Relaxed structures from a DFT study of rutile TiO2 with 2 Al for Ti and 1 O vacancy in 16 formula units; lowest arrangement found, (110) film clamped to the lattice of IrO2

They can include metastable forms, forms that only their symmetry keeps from distorting, and reference structures, such as a clean host or a free molecule. Many lattices were held, and may come from another functional. Learned potentials proposed many of the starting structures, and made any amorphous part.

A crystal, started in the rutile structure (Al2Ti14O31), relaxed in PBEsol while clamped as a (110) film:
{"group": "Cm", "cell": {"a": 12.618, "b": 12.526, "c": 8.972, "beta": 134.66}, "sites": [["Al", "2a", 0.1404, 0.5, 0.5104], ["Al", "2a", 0.382, 0.5, 0.5096], ["O", "2a", 0.0942, 0, 0.6808], ["O", "2a", 0.1041, 0.5, 0.6846], ["O", "2a", 0.1662, 0.5, 0.3198], ["O", "2a", 0.1665, 0, 0.316], ["O", "2a", 0.3591, 0.5, 0.7027], ["O", "2a", 0.3877, 0.5, 0.2893], ["O", "2a", 0.4171, 0, 0.2904], ["O", "4b", 0.1077, 0.2501, 0.2008], ["O", "4b", 0.1162, 0.4036, 0.983], ["O", "4b", 0.1342, 0.3505, 0.5029], ["O", "4b", 0.1371, 0.1463, 0.5063], ["O", "4b", 0.1397, 0.0968, 0.0067], ["O", "4b", 0.1597, 0.2504, 0.8062], ["O", "4b", 0.3584, 0.2504, 0.2023], ["O", "4b", 0.3805, 0.0973, 0.9856], ["O", "4b", 0.3817, 0.3495, 0.5032], ["O", "4b", 0.3845, 0.403, 0.008], ["O", "4b", 0.3877, 0.1462, 0.5086], ["O", "4b", 0.4092, 0.2552, 0.806], ["Ti", "2a", 0.0247, 0.5, 0.0453], ["Ti", "2a", 0.0819, 0, 0.4375], ["Ti", "2a", 0.2255, 0.5, 0.9672], ["Ti", "2a", 0.2398, 0, 0.9674], ["Ti", "2a", 0.368, 0, 0.4339], ["Ti", "2a", 0.4912, 0.5, 0.9887], ["Ti", "4b", 0.114, 0.2463, 0.0014], ["Ti", "4b", 0.2406, 0.2546, 0.504], ["Ti", "4b", 0.3656, 0.2505, 0.0032], ["Ti", "4b", 0.4896, 0.251, 0.5042]]}

A crystal, started in the rutile structure (Al2Ti14O31), relaxed in r2SCAN+rVV10 while clamped as a (110) film:
{"group": "Cm", "cell": {"a": 12.643, "b": 12.534, "c": 8.97, "beta": 134.8}, "sites": [["Al", "2a", 0.1248, 0, 0.4908], ["Al", "2a", 0.3672, 0, 0.4918], ["O", "2a", 0.0919, 0.5, 0.7098], ["O", "2a", 0.1203, 0, 0.7089], ["O", "2a", 0.1508, 0, 0.2987], ["O", "2a", 0.341, 0, 0.681], ["O", "2a", 0.3428, 0.5, 0.6816], ["O", "2a", 0.4052, 0, 0.3184], ["O", "2a", 0.4145, 0.5, 0.3156], ["O", "4b", 0.0969, 0.2447, 0.1936], ["O", "4b", 0.1233, 0.3532, 0.4929], ["O", "4b", 0.125, 0.0965, 0.9921], ["O", "4b", 0.1258, 0.149, 0.4974], ["O", "4b", 0.1276, 0.4037, 0.0175], ["O", "4b", 0.1501, 0.2505, 0.7985], ["O", "4b", 0.3466, 0.2502, 0.1929], ["O", "4b", 0.3702, 0.4033, 0.9915], ["O", "4b", 0.3723, 0.1501, 0.4973], ["O", "4b", 0.3735, 0.3533, 0.4919], ["O", "4b", 0.3891, 0.097, 0.0159], ["O", "4b", 0.4006, 0.2495, 0.8003], ["Ti", "2a", 0.001, 0, 0.0126], ["Ti", "2a", 0.1387, 0.5, 0.5621], ["Ti", "2a", 0.254, 0.5, 0.0323], ["Ti", "2a", 0.2698, 0, 0.0327], ["Ti", "2a", 0.4272, 0.5, 0.5638], ["Ti", "2a", 0.4754, 0, 0.956], ["Ti", "4b", 0.1081, 0.2462, 0.9987], ["Ti", "4b", 0.2314, 0.2449, 0.4961], ["Ti", "4b", 0.3576, 0.2518, 0.996], ["Ti", "4b", 0.48, 0.248, 0.4952]]}

A crystal, started in the rutile structure (Al2Ti14O31), relaxed in LDA while clamped as a (110) film:
{"group": "Cm", "cell": {"a": 12.559, "b": 12.441, "c": 8.898, "beta": 134.88}, "sites": [["Al", "2a", 0.1397, 0.5, 0.5093], ["Al", "2a", 0.3812, 0.5, 0.5088], ["O", "2a", 0.0938, 0, 0.68], ["O", "2a", 0.1027, 0.5, 0.683], ["O", "2a", 0.1655, 0.5, 0.3188], ["O", "2a", 0.1668, 0, 0.3174], ["O", "2a", 0.359, 0.5, 0.7029], ["O", "2a", 0.386, 0.5, 0.289], ["O", "2a", 0.4176, 0, 0.2893], ["O", "4b", 0.107, 0.25, 0.2002], ["O", "4b", 0.116, 0.4035, 0.9823], ["O", "4b", 0.1337, 0.3504, 0.5029], ["O", "4b", 0.1359, 0.1466, 0.5058], ["O", "4b", 0.1403, 0.0965, 0.0083], ["O", "4b", 0.1598, 0.2503, 0.8069], ["O", "4b", 0.3575, 0.2502, 0.2014], ["O", "4b", 0.3799, 0.0973, 0.9842], ["O", "4b", 0.381, 0.3493, 0.5032], ["O", "4b", 0.3847, 0.4034, 0.0093], ["O", "4b", 0.3871, 0.1462, 0.5084], ["O", "4b", 0.4095, 0.2555, 0.807], ["Ti", "2a", 0.024, 0.5, 0.0423], ["Ti", "2a", 0.0811, 0, 0.4375], ["Ti", "2a", 0.2269, 0.5, 0.9682], ["Ti", "2a", 0.2417, 0, 0.9689], ["Ti", "2a", 0.3681, 0, 0.4338], ["Ti", "2a", 0.4935, 0.5, 0.991], ["Ti", "4b", 0.116, 0.2463, 0.002], ["Ti", "4b", 0.241, 0.2546, 0.5043], ["Ti", "4b", 0.3674, 0.2507, 0.0033], ["Ti", "4b", 0.4901, 0.2511, 0.5044]]}
